Relaxed structures from a DFT study of an adlayer of CHC on Ni/Si-terminated NiSi(010) (axes b < a < c)

They can include metastable forms and reference structures, such as a clean host or a free molecule. Learned potentials proposed many of the starting structures, and made any amorphous part.

A slab (C2HNi40Si40), relaxed in rev-vdW-DF2 with the first 32 atoms held:
83
Lattice="11.2008 0 0 -5.6004 10.3126 0 0 0 25" pbc="T T F"
Ni 1.742 0.04 6
Ni 7.342 0.04 6
Si -0.473 0.931 6
Si 5.128 0.931 6
Ni 1.058 2.618 6
Ni 6.659 2.618 6
Si 3.273 3.509 6
Si 8.873 3.509 6
Ni 1.742 5.196 6
Ni 7.343 5.196 6
Si -0.473 6.087 6
Si 5.128 6.087 6
Ni 1.058 7.774 6
Ni 6.659 7.774 6
Si -2.328 8.666 6
Si 3.273 8.666 6
Si 2.328 1.647 7.682
Si 7.928 1.647 7.682
Ni -1.058 2.538 7.682
Ni 4.542 2.538 7.682
Si 0.473 4.225 7.682
Si 6.073 4.225 7.682
Ni -1.742 5.117 7.682
Ni 3.858 5.117 7.682
Si -3.273 6.803 7.682
Si 2.328 6.803 7.682
Ni -1.058 7.695 7.682
Ni 4.542 7.695 7.682
Si 0.473 9.382 7.682
Si 6.073 9.382 7.682
Ni -1.742 10.273 7.682
Ni 3.858 10.273 7.682
Ni 1.043 2.616 9.344
Si 3.244 3.511 9.317
Ni 1.756 5.227 9.305
Si 5.149 6.119 9.331
Ni 1.728 0.044 9.382
Ni 7.337 0.037 9.387
Si -0.498 0.917 9.389
Si 5.145 0.898 9.354
Ni 6.669 2.613 9.369
Si 8.869 3.52 9.353
Ni 7.364 5.209 9.367
Si -0.498 6.114 9.364
Ni 1.042 7.789 9.371
Ni 6.664 7.793 9.356
Si -2.329 8.671 9.36
Si 3.279 8.706 9.367
Ni 4.537 2.521 10.933
Si 0.488 4.266 10.921
Ni 3.881 5.127 10.934
Si 2.34 1.68 11.028
Ni -1.056 2.548 10.981
Si 6.025 4.242 10.992
Si 2.331 6.79 11.012
Ni 4.501 7.724 11.04
Si 6.058 9.377 11.048
Ni -1.758 10.274 11.043
Si 7.943 1.613 11.059
Ni -1.705 5.12 11.089
Si -3.268 6.793 11.06
Ni -1.125 7.686 11.051
Si 0.444 9.322 11.092
Ni 3.904 10.293 11.197
Ni 6.588 2.649 12.512
Ni 1.89 5.167 12.505
Ni 1.681 0.147 12.573
Ni 7.289 0.058 12.6
Ni 1.089 2.772 12.598
Si 3.331 3.452 12.649
Si 8.707 3.471 12.618
Ni 7.281 5.222 12.555
Si 5.152 6.058 12.646
Ni 0.966 7.608 12.594
Ni 6.631 7.805 12.578
Si 5.152 0.911 12.68
Si 3.056 8.571 12.664
Si -2.461 8.689 12.678
Si -0.443 1.012 12.903
Si -0.305 5.651 12.916
C -0.882 2.797 13.404
C -0.115 3.936 13.874
H 0.321 3.937 14.88

A slab (C2HNi40Si40), relaxed in rev-vdW-DF2 with the first 32 atoms held:
83
Lattice="11.2008 0 0 -5.6004 10.3126 0 0 0 25" pbc="T T F"
Ni 1.742 0.04 6
Ni 7.342 0.04 6
Si -0.473 0.931 6
Si 5.128 0.931 6
Ni 1.058 2.618 6
Ni 6.659 2.618 6
Si 3.273 3.509 6
Si 8.873 3.509 6
Ni 1.742 5.196 6
Ni 7.343 5.196 6
Si -0.473 6.087 6
Si 5.128 6.087 6
Ni 1.058 7.774 6
Ni 6.659 7.774 6
Si -2.328 8.666 6
Si 3.273 8.666 6
Si 2.328 1.647 7.682
Si 7.928 1.647 7.682
Ni -1.058 2.538 7.682
Ni 4.542 2.538 7.682
Si 0.473 4.225 7.682
Si 6.073 4.225 7.682
Ni -1.742 5.117 7.682
Ni 3.858 5.117 7.682
Si -3.273 6.803 7.682
Si 2.328 6.803 7.682
Ni -1.058 7.695 7.682
Ni 4.542 7.695 7.682
Si 0.473 9.382 7.682
Si 6.073 9.382 7.682
Ni -1.742 10.273 7.682
Ni 3.858 10.273 7.682
Si -0.471 0.922 9.339
Si 5.145 0.927 9.336
Ni 1.05 2.613 9.31
Ni 6.651 2.634 9.338
Si 3.26 3.535 9.333
Si 8.848 3.529 9.335
Ni 1.75 0.032 9.365
Ni 7.339 0.044 9.361
Ni 1.743 5.22 9.366
Ni 7.351 5.22 9.363
Si -0.485 6.105 9.367
Si 5.138 6.112 9.364
Ni 1.048 7.784 9.356
Ni 6.678 7.79 9.418
Si -2.305 8.648 9.387
Si 3.257 8.665 9.358
Si 2.334 1.66 10.999
Si 7.908 1.658 11.031
Ni -1.098 2.53 10.97
Ni 4.532 2.543 10.966
Si 0.474 4.16 10.957
Si 6.066 4.216 11.023
Ni 3.89 5.13 11.028
Si 0.466 9.361 11.049
Si 6.007 9.431 11.033
Ni -1.724 10.294 11.019
Ni 3.835 10.292 11.022
Ni -1.707 5.092 11.071
Si -3.213 6.794 11.081
Si 2.299 6.82 11.074
Ni -1.056 7.648 11.11
Ni 4.497 7.721 11.066
Ni 1.794 5.139 12.475
Ni 6.679 7.868 12.513
Ni 7.307 0.101 12.582
Ni 1.664 0.159 12.567
Ni 1.061 2.654 12.563
Ni 6.648 2.659 12.586
Ni 7.35 5.202 12.562
Si 5.262 6.098 12.623
Si 5.165 0.942 12.662
Si -0.482 0.974 12.7
Si 3.245 3.419 12.668
Si 8.814 3.446 12.7
Ni 0.948 7.764 12.713
Si 3.105 8.653 12.663
Si -2.421 8.838 12.716
Si -0.334 5.713 12.785
C -0.944 7.975 13.345
C -0.54 6.946 14.145
H -0.526 6.891 15.236

A slab (C2HNi40Si40), relaxed in rev-vdW-DF2 with the first 32 atoms held:
83
Lattice="11.2008 0 0 -5.6004 10.3126 0 0 0 25" pbc="T T F"
Ni 1.742 0.04 6
Ni 7.342 0.04 6
Si -0.473 0.931 6
Si 5.128 0.931 6
Ni 1.058 2.618 6
Ni 6.659 2.618 6
Si 3.273 3.509 6
Si 8.873 3.509 6
Ni 1.742 5.196 6
Ni 7.343 5.196 6
Si -0.473 6.087 6
Si 5.128 6.087 6
Ni 1.058 7.774 6
Ni 6.659 7.774 6
Si -2.328 8.666 6
Si 3.273 8.666 6
Si 2.328 1.647 7.682
Si 7.928 1.647 7.682
Ni -1.058 2.538 7.682
Ni 4.542 2.538 7.682
Si 0.473 4.225 7.682
Si 6.073 4.225 7.682
Ni -1.742 5.117 7.682
Ni 3.858 5.117 7.682
Si -3.273 6.803 7.682
Si 2.328 6.803 7.682
Ni -1.058 7.695 7.682
Ni 4.542 7.695 7.682
Si 0.473 9.382 7.682
Si 6.073 9.382 7.682
Ni -1.742 10.273 7.682
Ni 3.858 10.273 7.682
Si 5.153 0.971 9.337
Si 3.264 3.51 9.344
Ni 1.743 5.199 9.344
Si -0.46 6.08 9.343
Ni 1.036 7.795 9.321
Si -2.34 8.671 9.339
Si 3.265 8.688 9.343
Ni 1.735 0.043 9.37
Ni 7.356 0.057 9.373
Si -0.469 0.928 9.373
Ni 1.052 2.63 9.354
Ni 6.675 2.649 9.385
Si 8.885 3.511 9.365
Ni 7.352 5.198 9.384
Si 5.152 6.074 9.351
Ni 6.655 7.775 9.35
Si 2.329 1.658 11.027
Ni 4.526 2.571 11.039
Ni -1.696 5.111 11.044
Ni 3.864 5.129 10.987
Si -3.226 6.806 11.012
Si 2.29 6.82 10.966
Ni -1.07 7.675 11.003
Ni 4.527 7.678 10.958
Si 0.442 9.369 11.015
Ni -1.732 10.306 10.965
Si 7.964 1.627 11.057
Ni -1.052 2.549 11.056
Si 0.53 4.229 11.08
Si 6.037 4.294 11.094
Si 6.1 9.312 11.078
Ni 3.909 10.256 11.087
Ni 6.647 2.648 12.536
Ni 7.33 0.03 12.561
Ni 1.781 0.069 12.566
Si 5.209 0.886 12.631
Ni 1.08 2.655 12.604
Ni 1.027 7.809 12.553
Si -2.3 8.717 12.646
Si -0.35 0.913 12.678
Si 3.208 3.424 12.713
Si 8.783 3.484 12.675
Ni 1.911 5.291 12.66
Ni 7.412 5.272 12.681
Si -0.327 6.03 12.669
Ni 6.793 7.739 12.676
Si 3.189 8.593 12.721
Si 4.133 6.37 12.948
C 5.826 6.2 13.645
C 6.968 6.488 14.224
H 7.473 6.589 15.18

A slab (C2HNi40Si40), relaxed in rev-vdW-DF2 with the first 32 atoms held:
83
Lattice="11.2008 0 0 -5.6004 10.3126 0 0 0 25" pbc="T T F"
Ni 1.742 0.04 6
Ni 7.342 0.04 6
Si -0.473 0.931 6
Si 5.128 0.931 6
Ni 1.058 2.618 6
Ni 6.659 2.618 6
Si 3.273 3.509 6
Si 8.873 3.509 6
Ni 1.742 5.196 6
Ni 7.343 5.196 6
Si -0.473 6.087 6
Si 5.128 6.087 6
Ni 1.058 7.774 6
Ni 6.659 7.774 6
Si -2.328 8.666 6
Si 3.273 8.666 6
Si 2.328 1.647 7.682
Si 7.928 1.647 7.682
Ni -1.058 2.538 7.682
Ni 4.542 2.538 7.682
Si 0.473 4.225 7.682
Si 6.073 4.225 7.682
Ni -1.742 5.117 7.682
Ni 3.858 5.117 7.682
Si -3.273 6.803 7.682
Si 2.328 6.803 7.682
Ni -1.058 7.695 7.682
Ni 4.542 7.695 7.682
Si 0.473 9.382 7.682
Si 6.073 9.382 7.682
Ni -1.742 10.273 7.682
Ni 3.858 10.273 7.682
Si -0.444 0.93 9.34
Si 8.859 3.51 9.326
Ni 1.766 5.197 9.346
Ni 7.339 5.198 9.324
Si -0.426 6.1 9.316
Si 5.129 6.096 9.341
Ni 6.646 7.795 9.339
Ni 1.755 0.051 9.373
Ni 7.321 0.053 9.407
Si 5.09 0.941 9.4
Ni 1.079 2.623 9.361
Ni 6.643 2.621 9.368
Si 3.285 3.491 9.373
Ni 1.063 7.801 9.359
Si -2.322 8.704 9.362
Si 3.264 8.675 9.362
Ni -1.707 5.129 10.94
Si -3.255 6.802 10.937
Si 8.007 1.699 11.007
Ni -1.033 2.555 10.974
Si 6.071 4.226 11.024
Si 0.465 4.257 11.017
Ni 3.865 5.109 11.019
Si 2.328 6.779 11.033
Ni -1.072 7.679 10.984
Ni 4.52 7.67 11.041
Si 6.07 9.348 11.05
Ni 3.895 10.285 11.016
Si 2.316 1.631 11.09
Ni 4.507 2.553 11.13
Si 0.423 9.393 11.072
Ni -1.724 10.265 11.139
Ni 7.386 0.128 12.49
Ni 7.401 5.245 12.538
Ni 6.65 7.719 12.525
Ni 1.045 7.792 12.545
Si -0.356 0.894 12.646
Ni 1.008 2.694 12.581
Ni 6.814 2.748 12.569
Ni 1.646 5.268 12.609
Si 3.159 8.661 12.621
Ni -3.855 10.296 12.614
Si 3.136 3.551 12.706
Si 8.957 3.562 12.687
Si 5.21 5.99 12.679
Si 5.314 1.088 12.764
Si -0.548 6.109 12.751
Si -2.368 8.051 12.936
C -2.042 9.851 13.237
C 4.27 0.318 14.085
H 4.394 0.198 15.164

A slab (C2HNi40Si40), relaxed in rev-vdW-DF2 with the first 32 atoms held:
83
Lattice="11.2008 0 0 -5.6004 10.3126 0 0 0 25" pbc="T T F"
Ni 1.742 0.04 6
Ni 7.342 0.04 6
Si -0.473 0.931 6
Si 5.128 0.931 6
Ni 1.058 2.618 6
Ni 6.659 2.618 6
Si 3.273 3.509 6
Si 8.873 3.509 6
Ni 1.742 5.196 6
Ni 7.343 5.196 6
Si -0.473 6.087 6
Si 5.128 6.087 6
Ni 1.058 7.774 6
Ni 6.659 7.774 6
Si -2.328 8.666 6
Si 3.273 8.666 6
Si 2.328 1.647 7.682
Si 7.928 1.647 7.682
Ni -1.058 2.538 7.682
Ni 4.542 2.538 7.682
Si 0.473 4.225 7.682
Si 6.073 4.225 7.682
Ni -1.742 5.117 7.682
Ni 3.858 5.117 7.682
Si -3.273 6.803 7.682
Si 2.328 6.803 7.682
Ni -1.058 7.695 7.682
Ni 4.542 7.695 7.682
Si 0.473 9.382 7.682
Si 6.073 9.382 7.682
Ni -1.742 10.273 7.682
Ni 3.858 10.273 7.682
Si -0.453 0.935 9.325
Ni 1.068 2.623 9.327
Ni 6.637 2.626 9.346
Si 3.28 3.516 9.348
Si 8.829 3.521 9.317
Ni 1.759 5.21 9.34
Si 3.244 8.662 9.338
Ni 1.762 0.038 9.368
Ni 7.324 0.043 9.36
Si 5.119 0.918 9.371
Ni 7.338 5.22 9.358
Si -0.476 6.126 9.359
Si 5.139 6.097 9.361
Ni 1.046 7.79 9.369
Ni 6.683 7.792 9.404
Si -2.287 8.671 9.4
Ni -1.095 2.548 10.942
Si 0.444 4.227 10.931
Si 2.334 1.645 11.027
Si 7.934 1.676 11.016
Ni 4.541 2.529 11.032
Si 6.073 4.204 11.035
Ni -1.733 5.103 10.98
Ni 3.879 5.099 11.041
Si 2.329 6.778 11.046
Ni 4.505 7.704 11.014
Si 5.992 9.431 11.005
Ni 3.833 10.29 10.964
Si -3.225 6.817 11.073
Ni -1.072 7.683 11.137
Si 0.492 9.362 11.088
Ni -1.702 10.288 11.127
Ni 0.995 2.666 12.529
Ni 1.74 5.145 12.514
Ni 7.349 5.22 12.55
Ni 6.615 7.865 12.492
Ni 7.404 0.11 12.583
Ni 1.586 0.165 12.566
Ni 6.759 2.693 12.61
Si 5.235 6.091 12.624
Ni 1.056 7.717 12.618
Si 5.281 0.969 12.696
Si 10.642 0.977 12.677
Si 3.182 3.423 12.673
Si 3.169 8.622 12.66
Si 8.944 3.537 12.752
Si -2.51 8.819 12.759
Si -0.444 5.461 12.94
C -0.757 7.266 13.234
C -1.462 8.053 14.081
H -1.577 7.946 15.163

A slab (C4H2Ni40Si40), relaxed in rev-vdW-DF2 with the first 32 atoms held:
86
Lattice="11.2008 0 0 -5.6004 10.3126 0 0 0 25" pbc="T T F"
Ni 1.742 0.04 6
Ni 7.342 0.04 6
Si -0.473 0.931 6
Si 5.128 0.931 6
Ni 1.058 2.618 6
Ni 6.659 2.618 6
Si 3.273 3.509 6
Si 8.873 3.509 6
Ni 1.742 5.196 6
Ni 7.343 5.196 6
Si -0.473 6.087 6
Si 5.128 6.087 6
Ni 1.058 7.774 6
Ni 6.659 7.774 6
Si -2.328 8.666 6
Si 3.273 8.666 6
Si 2.328 1.647 7.682
Si 7.928 1.647 7.682
Ni -1.058 2.538 7.682
Ni 4.542 2.538 7.682
Si 0.473 4.225 7.682
Si 6.073 4.225 7.682
Ni -1.742 5.117 7.682
Ni 3.858 5.117 7.682
Si -3.273 6.803 7.682
Si 2.328 6.803 7.682
Ni -1.058 7.695 7.682
Ni 4.542 7.695 7.682
Si 0.473 9.382 7.682
Si 6.073 9.382 7.682
Ni -1.742 10.273 7.682
Ni 3.858 10.273 7.682
Ni 7.345 0.074 9.334
Ni 6.637 2.627 9.349
Si -0.476 6.065 9.345
Si 5.138 6.079 9.343
Ni 1.042 7.777 9.32
Si -2.332 8.699 9.346
Si 3.245 8.69 9.322
Ni 1.76 0.056 9.383
Si 5.091 0.935 9.405
Si -0.464 0.958 9.35
Ni 1.087 2.618 9.408
Si 3.284 3.504 9.368
Si 8.854 3.516 9.355
Ni 1.741 5.196 9.376
Ni 7.341 5.198 9.362
Ni 6.658 7.788 9.359
Ni -1.067 7.667 10.917
Ni 4.514 7.695 10.948
Si 0.478 9.39 10.94
Ni -1.108 2.557 11.04
Si 0.415 4.237 11.002
Si 6.053 4.21 11.039
Ni 3.842 5.144 11.022
Si -3.269 6.775 11.014
Si 2.316 6.844 11.011
Si 6.021 9.4 11.004
Ni 3.871 10.298 10.997
Si 2.42 1.62 11.095
Si 7.888 1.661 11.053
Ni 4.537 2.516 11.06
Ni -1.733 5.125 11.099
Ni -1.664 10.215 11.197
Ni 7.416 0.008 12.488
Ni 1.08 2.696 12.501
Ni 1.645 5.302 12.547
Ni 6.589 7.79 12.491
Ni 1.72 0.04 12.553
Si -0.374 0.943 12.631
Ni 7.301 5.235 12.572
Ni 1.03 7.857 12.618
Si -2.488 8.533 12.633
Si 3.255 8.607 12.638
Ni 6.561 2.595 12.68
Si 8.695 3.456 12.669
Si 3.187 3.662 12.722
Si 5.157 6.061 12.66
Si -0.489 6.029 12.836
Si 5.245 0.077 13.179
C 4.676 2.728 13.194
C -0.976 7.719 13.501
C 5.096 1.712 14.025
C -0.184 8.738 14.1
H 0.371 8.607 15.036
H 5.136 1.828 15.116

A slab (C4H2Ni40Si40), relaxed in rev-vdW-DF2 with the first 32 atoms held:
86
Lattice="11.2008 0 0 -5.6004 10.3126 0 0 0 25" pbc="T T F"
Ni 1.742 0.04 6
Ni 7.342 0.04 6
Si -0.473 0.931 6
Si 5.128 0.931 6
Ni 1.058 2.618 6
Ni 6.659 2.618 6
Si 3.273 3.509 6
Si 8.873 3.509 6
Ni 1.742 5.196 6
Ni 7.343 5.196 6
Si -0.473 6.087 6
Si 5.128 6.087 6
Ni 1.058 7.774 6
Ni 6.659 7.774 6
Si -2.328 8.666 6
Si 3.273 8.666 6
Si 2.328 1.647 7.682
Si 7.928 1.647 7.682
Ni -1.058 2.538 7.682
Ni 4.542 2.538 7.682
Si 0.473 4.225 7.682
Si 6.073 4.225 7.682
Ni -1.742 5.117 7.682
Ni 3.858 5.117 7.682
Si -3.273 6.803 7.682
Si 2.328 6.803 7.682
Ni -1.058 7.695 7.682
Ni 4.542 7.695 7.682
Si 0.473 9.382 7.682
Si 6.073 9.382 7.682
Ni -1.742 10.273 7.682
Ni 3.858 10.273 7.682
Si 3.248 3.526 9.317
Si 8.848 3.526 9.317
Ni 1.77 5.231 9.322
Ni 7.37 5.231 9.321
Ni 1.722 0.026 9.41
Ni 7.322 0.026 9.409
Si 5.112 0.863 9.39
Si 10.713 0.864 9.389
Ni 1.052 2.596 9.358
Ni 6.652 2.596 9.358
Si -0.497 6.138 9.352
Si 5.103 6.138 9.353
Ni 1.049 7.793 9.368
Ni 6.649 7.793 9.367
Si -2.308 8.707 9.38
Si 3.292 8.707 9.38
Ni -1.054 2.512 10.878
Ni 4.546 2.512 10.878
Si 0.426 4.283 10.871
Si 6.026 4.283 10.872
Si 2.346 1.628 11.031
Si 7.947 1.628 11.031
Ni -1.703 5.126 11.033
Ni 3.897 5.126 11.034
Si -3.264 6.799 11.021
Si 2.337 6.799 11.022
Ni -1.139 7.707 11.071
Ni 4.461 7.708 11.071
Si 0.453 9.324 11.11
Si 6.054 9.323 11.11
Ni -1.721 10.277 11.226
Ni 3.88 10.277 11.226
Ni 1.791 5.174 12.45
Ni 7.392 5.173 12.449
Ni 1.012 2.761 12.506
Ni 6.612 2.76 12.505
Si 3.184 3.451 12.525
Si 8.784 3.451 12.524
Ni 1.65 0.138 12.609
Ni 7.25 0.137 12.61
Ni 0.945 7.601 12.581
Ni 6.545 7.6 12.58
Si -2.6 8.609 12.685
Si 3.002 8.609 12.685
Si -0.463 1.023 12.893
Si 5.138 1.022 12.893
Si -0.374 5.673 12.912
Si 5.227 5.672 12.915
C -0.878 2.81 13.436
C 4.723 2.81 13.436
C -0.119 3.956 13.875
C 5.483 3.954 13.877
H 0.383 3.968 14.85
H 5.988 3.965 14.85

A slab (C8H4Ni40Si40), relaxed in rev-vdW-DF2 with the first 32 atoms held:
92
Lattice="11.2008 0 0 -5.6004 10.3126 0 0 0 25" pbc="T T F"
Ni 1.742 0.04 6
Ni 7.342 0.04 6
Si -0.473 0.931 6
Si 5.128 0.931 6
Ni 1.058 2.618 6
Ni 6.659 2.618 6
Si 3.273 3.509 6
Si 8.873 3.509 6
Ni 1.742 5.196 6
Ni 7.343 5.196 6
Si -0.473 6.087 6
Si 5.128 6.087 6
Ni 1.058 7.774 6
Ni 6.659 7.774 6
Si -2.328 8.666 6
Si 3.273 8.666 6
Si 2.328 1.647 7.682
Si 7.928 1.647 7.682
Ni -1.058 2.538 7.682
Ni 4.542 2.538 7.682
Si 0.473 4.225 7.682
Si 6.073 4.225 7.682
Ni -1.742 5.117 7.682
Ni 3.858 5.117 7.682
Si -3.273 6.803 7.682
Si 2.328 6.803 7.682
Ni -1.058 7.695 7.682
Ni 4.542 7.695 7.682
Si 0.473 9.382 7.682
Si 6.073 9.382 7.682
Ni -1.742 10.273 7.682
Ni 3.858 10.273 7.682
Si -0.473 6.044 9.341
Si 5.127 6.043 9.34
Ni 1.039 7.777 9.333
Ni 6.639 7.777 9.332
Si -2.358 8.719 9.32
Si 3.243 8.718 9.319
Ni 1.759 0.088 9.363
Ni 7.359 0.088 9.363
Si -0.519 0.963 9.406
Si 5.082 0.963 9.405
Ni 1.063 2.614 9.385
Ni 6.663 2.614 9.385
Si 3.276 3.501 9.373
Si 8.876 3.5 9.373
Ni 1.74 5.179 9.38
Ni 7.34 5.179 9.38
Ni -1.089 7.669 10.854
Ni 4.512 7.669 10.853
Si 0.424 9.418 10.9
Si 6.024 9.418 10.901
Si 0.42 4.202 11.013
Si 6.019 4.202 11.014
Si -3.292 6.798 10.979
Si 2.309 6.798 10.98
Si 2.343 1.675 11.129
Si 7.943 1.675 11.13
Ni -1.105 2.528 11.078
Ni 4.496 2.527 11.081
Ni -1.759 5.141 11.09
Ni 3.842 5.14 11.09
Ni -1.68 10.245 11.168
Ni 3.921 10.245 11.169
Ni 0.957 7.832 12.529
Ni 6.557 7.832 12.529
Ni -3.823 10.292 12.456
Ni 1.778 10.29 12.456
Ni 1.628 5.293 12.553
Ni 7.229 5.294 12.554
Si -2.455 8.512 12.562
Si 3.147 8.511 12.561
Ni 0.946 2.647 12.671
Ni 6.546 2.648 12.67
Si 3.111 3.599 12.736
Si 8.713 3.601 12.735
Si -0.511 6.002 12.814
Si 5.089 6.002 12.815
Si 5.234 0.086 13.164
Si 10.836 0.086 13.166
C -0.954 2.727 13.214
C 4.646 2.725 13.214
C -0.976 7.705 13.482
C 4.625 7.706 13.484
C -0.541 1.704 14.04
C 5.062 1.703 14.039
C -0.185 8.729 14.073
C 5.415 8.729 14.076
H 0.392 8.593 14.995
H 5.995 8.593 14.996
H -0.535 1.8 15.134
H 5.067 1.801 15.133

A slab (C8H4Ni40Si40), relaxed in rev-vdW-DF2 with the first 32 atoms held:
92
Lattice="11.2008 0 0 -5.6004 10.3126 0 0 0 25" pbc="T T F"
Ni 1.742 0.04 6
Ni 7.342 0.04 6
Si -0.473 0.931 6
Si 5.128 0.931 6
Ni 1.058 2.618 6
Ni 6.659 2.618 6
Si 3.273 3.509 6
Si 8.873 3.509 6
Ni 1.742 5.196 6
Ni 7.343 5.196 6
Si -0.473 6.087 6
Si 5.128 6.087 6
Ni 1.058 7.774 6
Ni 6.659 7.774 6
Si -2.328 8.666 6
Si 3.273 8.666 6
Si 2.328 1.647 7.682
Si 7.928 1.647 7.682
Ni -1.058 2.538 7.682
Ni 4.542 2.538 7.682
Si 0.473 4.225 7.682
Si 6.073 4.225 7.682
Ni -1.742 5.117 7.682
Ni 3.858 5.117 7.682
Si -3.273 6.803 7.682
Si 2.328 6.803 7.682
Ni -1.058 7.695 7.682
Ni 4.542 7.695 7.682
Si 0.473 9.382 7.682
Si 6.073 9.382 7.682
Ni -1.742 10.273 7.682
Ni 3.858 10.273 7.682
Ni 7.372 0.064 9.323
Ni 6.652 2.618 9.347
Si 8.857 3.509 9.346
Ni 1.758 5.184 9.33
Si -0.448 6.068 9.313
Ni 1.052 7.801 9.317
Si -2.35 8.717 9.334
Ni 1.736 0.054 9.428
Si -0.466 0.949 9.352
Si 5.098 0.934 9.406
Ni 1.091 2.616 9.391
Si 3.297 3.475 9.372
Ni 7.331 5.193 9.375
Si 5.117 6.12 9.357
Ni 6.625 7.797 9.39
Si 3.306 8.682 9.394
Ni -1.071 7.672 10.845
Ni 3.837 5.097 10.929
Si 2.304 6.829 10.931
Si 0.511 9.443 10.943
Si 7.915 1.635 11.045
Ni -1.05 2.583 11.011
Si 6.039 4.189 11.022
Si 0.469 4.27 10.994
Ni -1.719 5.116 11.028
Si -3.229 6.794 10.975
Ni 3.899 10.294 11.016
Si 2.442 1.643 11.064
Ni 4.552 2.481 11.099
Si 5.976 9.386 11.073
Ni 4.439 7.672 11.181
Ni -1.639 10.221 11.22
Ni 1.734 0.083 12.516
Ni 1.195 2.776 12.549
Ni 7.35 5.217 12.497
Ni 0.891 7.814 12.467
Ni 6.622 7.758 12.475
Ni 6.617 2.592 12.648
Si 8.75 3.448 12.628
Ni 1.699 5.32 12.606
Si 5.211 5.979 12.636
Si -2.48 8.533 12.608
Ni 1.96 10.244 12.585
Si -0.328 1.13 12.671
Si -0.524 5.965 12.785
C 4.714 2.535 13.106
Si 3.105 7.995 13.108
C 9.408 0.218 13.202
Si 3.214 3.588 13.179
Si -0.25 10.248 13.193
C -1.017 7.647 13.481
C 3.679 5.343 13.603
C 5.228 1.587 13.977
C 2.846 6.384 14.067
C -0.165 8.595 14.102
C 3.383 9.553 14.056
H 2.23 6.299 14.97
H 0.425 8.404 15.006
H 5.229 1.74 15.066
H 3.388 9.656 15.15

A slab (C8H4Ni40Si40), relaxed in rev-vdW-DF2 with the first 32 atoms held:
92
Lattice="11.2008 0 0 -5.6004 10.3126 0 0 0 25" pbc="T T F"
Ni 1.742 0.04 6
Ni 7.342 0.04 6
Si -0.473 0.931 6
Si 5.128 0.931 6
Ni 1.058 2.618 6
Ni 6.659 2.618 6
Si 3.273 3.509 6
Si 8.873 3.509 6
Ni 1.742 5.196 6
Ni 7.343 5.196 6
Si -0.473 6.087 6
Si 5.128 6.087 6
Ni 1.058 7.774 6
Ni 6.659 7.774 6
Si -2.328 8.666 6
Si 3.273 8.666 6
Si 2.328 1.647 7.682
Si 7.928 1.647 7.682
Ni -1.058 2.538 7.682
Ni 4.542 2.538 7.682
Si 0.473 4.225 7.682
Si 6.073 4.225 7.682
Ni -1.742 5.117 7.682
Ni 3.858 5.117 7.682
Si -3.273 6.803 7.682
Si 2.328 6.803 7.682
Ni -1.058 7.695 7.682
Ni 4.542 7.695 7.682
Si 0.473 9.382 7.682
Si 6.073 9.382 7.682
Ni -1.742 10.273 7.682
Ni 3.858 10.273 7.682
Si -0.468 0.892 9.341
Ni 1.048 2.621 9.339
Ni 6.629 2.604 9.327
Si 3.249 3.555 9.325
Si 8.828 3.555 9.305
Ni 1.747 0.02 9.388
Ni 7.328 0.021 9.394
Si 5.106 0.868 9.362
Ni 1.764 5.24 9.351
Ni 7.358 5.249 9.355
Si -0.516 6.14 9.389
Si 5.089 6.126 9.403
Ni 1.063 7.776 9.385
Ni 6.668 7.782 9.38
Si -2.3 8.66 9.399
Si 3.283 8.674 9.374
Ni -1.087 2.526 10.844
Ni 4.512 2.493 10.866
Si 6.02 4.246 10.882
Si 0.419 4.281 10.887
Si 2.308 1.631 11.001
Si 7.913 1.661 10.98
Si 0.414 9.342 11.035
Si 6.02 9.368 11.021
Ni 9.451 0.01 11.103
Ni -1.712 5.101 11.092
Si 2.37 6.819 11.092
Si -3.281 6.855 11.122
Ni 4.494 7.696 11.075
Ni 3.93 5.082 11.158
Ni -1.113 7.676 11.156
Ni -1.762 10.265 11.178
Ni 1.806 5.147 12.441
Ni 7.349 5.153 12.43
Ni 7.239 0.149 12.546
Ni 0.953 2.712 12.533
Ni 6.562 2.687 12.534
Si 8.741 3.412 12.535
Ni 1.576 0.161 12.578
Si 3.155 3.352 12.568
Ni 1.039 7.794 12.624
Ni 6.511 7.796 12.667
Si 3.136 8.789 12.735
Si 10.659 0.933 12.839
Si -2.56 8.751 12.795
Si 5.108 0.858 12.853
Si -0.333 5.391 13.024
Si 5.222 5.257 13.16
C -0.764 7.179 13.211
C 4.64 7.894 13.232
C 4.636 2.564 13.504
C -0.978 2.667 13.483
C -0.197 3.727 14.026
C 5.423 3.599 14.079
C 5.038 6.862 14.052
C -1.439 7.994 14.074
H 6.01 3.474 14.997
H 0.373 3.647 14.958
H 5.041 6.952 15.147
H -1.555 7.848 15.153
